Relaxed surfaces of Li2Cu5S5 (R-3m)

Miller indices refer to the conventional cell with roughly a = 3.8 Å, c = 91.0 Å. A slab's termination, or an adsorbate's site, needn't be the most stable one. Unless it was free, the lattice is the bulk crystal's, which may come from another functional.

A (0001) slab (10 Cu, 4 Li and 10 S atoms), relaxed in r2SCAN:
24
Lattice="3.7777 0 0 -1.8889 3.2716 0 0 0 42.7683" pbc="T T F"
Cu 0 0 7.427
S 0 2.181 7.625
Li 1.889 1.091 9.34
S 0 0 10.935
Cu 0 2.181 11.6
Cu 0 0 13.303
S 0 2.181 14.031
Li 1.889 1.091 15.403
S 0 0 17.259
Cu 0 2.181 17.327
Cu 0 0 19.598
S 0 2.181 20.321
S 0 2.181 22.448
Cu 1.889 1.091 23.17
Cu 0 2.181 25.442
S 1.889 1.091 25.51
Li 0 0 27.365
S 0 2.181 28.738
Cu 1.889 1.091 29.465
Cu 0 2.181 31.168
S 1.889 1.091 31.833
Li 0 0 33.428
S 0 2.181 35.143
Cu 1.889 1.091 35.341

A (0001) slab (10 Cu, 4 Li and 10 S atoms), relaxed in r2SCAN:
24
Lattice="3.7777 0 0 -1.8889 3.2716 0 0 0 42.3392" pbc="T T F"
S 0 0 7.217
Cu 0 2.181 7.758
Cu 0 0 9.519
S 0 2.181 10.223
Li 1.889 1.091 11.785
S 0 0 13.363
Cu 0 2.181 14.056
Cu 0 0 15.764
S 0 2.181 16.463
Li 1.889 1.091 18.039
S 0 0 19.62
Cu 0 2.181 20.317
Cu 0 0 22.022
S 0 2.181 22.719
Li 1.889 1.091 24.3
S 0 0 25.876
Cu 0 2.181 26.575
Cu 0 0 28.284
S 0 2.181 28.976
Li 1.889 1.091 30.554
S 0 0 32.116
Cu 0 2.181 32.82
Cu 0 0 34.581
S 0 2.181 35.122

A (1 0 -1 10) slab (40 Cu, 16 Li and 40 S atoms), relaxed in r2SCAN with the first 44 atoms held:
96
Lattice="3.7777 0 0 0 32.2269 0 0 0 28.0641" pbc="T T F"
Li 1.889 13.188 11.434
Cu 0 9.087 11.75
Cu 0 28.399 11.758
S 0 15.027 11.932
S 1.889 18.307 11.911
Cu 1.889 4.935 12.084
Cu 1.889 24.247 12.092
Li 0 20.146 12.409
Cu 1.889 16.053 12.721
S 1.889 22.013 12.896
S 0 25.302 12.872
Cu 0 31.286 13.038
S 1.889 2.108 13.101
S 0 5.359 13.09
Cu 0 11.424 13.227
Li 1.889 26.965 13.433
Li 1.889 7.476 13.488
Cu 0 23.017 13.694
S 1.889 0.107 13.82
S 0 29.083 13.83
Cu 0 3.155 13.883
S 0 9.139 14.049
S 1.889 12.428 14.025
Cu 1.889 18.388 14.199
Li 0 14.296 14.512
Cu 1.889 10.194 14.828
Cu 1.889 29.506 14.837
S 1.889 16.134 15.01
S 0 19.414 14.989
Cu 0 6.042 15.162
Cu 0 25.354 15.171
Li 1.889 21.253 15.487
Cu 0 17.16 15.8
S 0 23.12 15.975
S 1.889 26.409 15.951
Cu 1.889 0.166 16.117
S 0 3.215 16.179
S 1.889 6.466 16.169
Cu 1.889 12.531 16.306
Li 0 28.072 16.512
Li 0 8.583 16.566
Cu 1.889 24.125 16.772
S 0 1.214 16.899
S 1.889 30.19 16.909
Li 1.889 5.363 7.546
Cu 0 9.141 7.806
S 1.889 10.255 7.767
S 0 6.727 7.87
Li 0 12.117 8.535
Cu 1.889 7.824 8.672
Cu 1.889 16.167 8.737
S 0 17.337 8.746
S 1.889 13.897 8.822
Cu 0 4.879 9.182
Li 1.889 19.085 9.479
Cu 0 14.782 9.649
Cu 0 23.148 9.716
S 0 20.885 9.799
S 1.889 24.315 9.758
S 1.889 4.111 9.963
Cu 1.889 10.356 10.048
S 0 1.023 10.053
Li 0 25.99 10.391
Cu 1.889 21.759 10.616
Cu 1.889 30.109 10.645
S 1.889 27.903 10.719
Cu 1.889 1.969 10.813
S 0 31.29 10.768
Li 0 6.619 10.925
S 1.889 8.054 10.981
S 0 11.302 10.965
Cu 0 17.268 11.034
Cu 1.889 4.26 16.92
S 0 13.526 17.081
S 1.889 10.163 17.178
Cu 0 11.289 17.327
Cu 0 19.62 17.278
Li 1.889 15.301 17.431
Cu 0 30.674 18.021
S 0 17.079 18.115
S 1.889 20.505 18.091
Cu 1.889 18.235 18.173
Cu 1.889 7.241 18.278
Cu 1.889 26.567 18.262
Li 0 22.298 18.402
S 1.889 24.066 19.086
S 0 27.498 19.072
Cu 0 1.367 19.232
S 1.889 4.244 19.208
Cu 0 25.217 19.154
Cu 0 5.411 19.346
S 0 7.593 19.272
Li 1.889 29.141 19.512
Cu 1.889 32.088 19.754
S 1.889 2.263 20.067
S 0 31.097 20.205
